Relaxed surfaces of V9Nb16Si8Cr12Ba (P-6m2)

Miller indices refer to the conventional cell with roughly a = 4.8 Å, c = 34.6 Å. A slab's termination, or an adsorbate's site, needn't be the most stable one. Unless it was free, the lattice is the bulk crystal's, which may come from another functional.

A (0001) slab with Ba beyond the crystal's formula (Ba2Cr12Nb16Si8V9, net moment 1.4 μB), relaxed in r2SCAN:
47
Lattice="4.8429 0 0 -2.4214 4.1941 0 0 0 50.6641" pbc="T T F"
Ba 0 2.796 8.147
Nb 2.421 1.398 10.553
Si 0 0 10.706
Nb 0 2.796 11.425
V 1.231 0.711 12.97
V 3.612 0.711 12.97
V 2.421 2.772 12.97
Nb 0 2.796 14.582
Si 0 0 15.08
Nb 2.421 1.398 15.604
Cr 0 1.44 17.121
Cr -1.174 3.474 17.121
Cr 1.174 3.474 17.121
Nb 2.421 1.398 18.619
Si 0 0 19.149
Nb 0 2.796 19.673
Cr 1.247 0.72 21.176
Cr 3.596 0.72 21.176
Cr 2.421 2.755 21.176
Nb 0 2.796 22.68
Si 0 0 23.209
Nb 2.421 1.398 23.719
V 0 1.425 25.332
V -1.187 3.482 25.332
V 1.187 3.482 25.332
Nb 2.421 1.398 26.945
Si 0 0 27.455
Nb 0 2.796 27.984
Cr 1.247 0.72 29.488
Cr 3.596 0.72 29.488
Cr 2.421 2.755 29.488
Nb 0 2.796 30.991
Si 0 0 31.515
Nb 2.421 1.398 32.045
Cr 0 1.44 33.543
Cr -1.174 3.474 33.543
Cr 1.174 3.474 33.543
Nb 2.421 1.398 35.06
Si 0 0 35.584
Nb 0 2.796 36.083
V 1.231 0.711 37.694
V 3.612 0.711 37.694
V 2.421 2.772 37.694
Nb 0 2.796 39.239
Si 0 0 39.958
Nb 2.421 1.398 40.111
Ba 0 2.796 42.517

A (0001) slab with Ba3 beyond the crystal's formula (Ba4Cr12Nb16Si8V9, net moment 1.4 μB), relaxed in r2SCAN:
49
Lattice="4.8429 0 0 -2.4214 4.1941 0 0 0 55.9814" pbc="T T F"
Ba 2.421 1.398 7.157
Ba 0 2.796 10.736
Nb 2.421 1.398 13.223
Si 0 0 13.37
Nb 0 2.796 14.078
V 1.231 0.711 15.627
V 3.612 0.711 15.627
V 2.421 2.773 15.627
Nb 0 2.796 17.24
Si 0 0 17.738
Nb 2.421 1.398 18.262
Cr 0 1.44 19.779
Cr -1.174 3.474 19.779
Cr 1.174 3.474 19.779
Nb 2.421 1.398 21.278
Si 0 0 21.807
Nb 0 2.796 22.332
Cr 1.247 0.72 23.835
Cr 3.596 0.72 23.835
Cr 2.421 2.755 23.835
Nb 0 2.796 25.338
Si 0 0 25.867
Nb 2.421 1.398 26.377
V 0 1.425 27.991
V -1.187 3.482 27.991
V 1.187 3.482 27.991
Nb 2.421 1.398 29.604
Si 0 0 30.114
Nb 0 2.796 30.643
Cr 1.247 0.72 32.147
Cr 3.596 0.72 32.147
Cr 2.421 2.755 32.147
Nb 0 2.796 33.65
Si 0 0 34.174
Nb 2.421 1.398 34.703
Cr 0 1.44 36.202
Cr -1.174 3.474 36.202
Cr 1.174 3.474 36.202
Nb 2.421 1.398 37.719
Si 0 0 38.243
Nb 0 2.796 38.741
V 1.231 0.711 40.354
V 3.612 0.711 40.354
V 2.421 2.773 40.354
Nb 0 2.796 41.903
Si 0 0 42.611
Nb 2.421 1.398 42.759
Ba 0 2.796 45.246
Ba 2.421 1.398 48.824
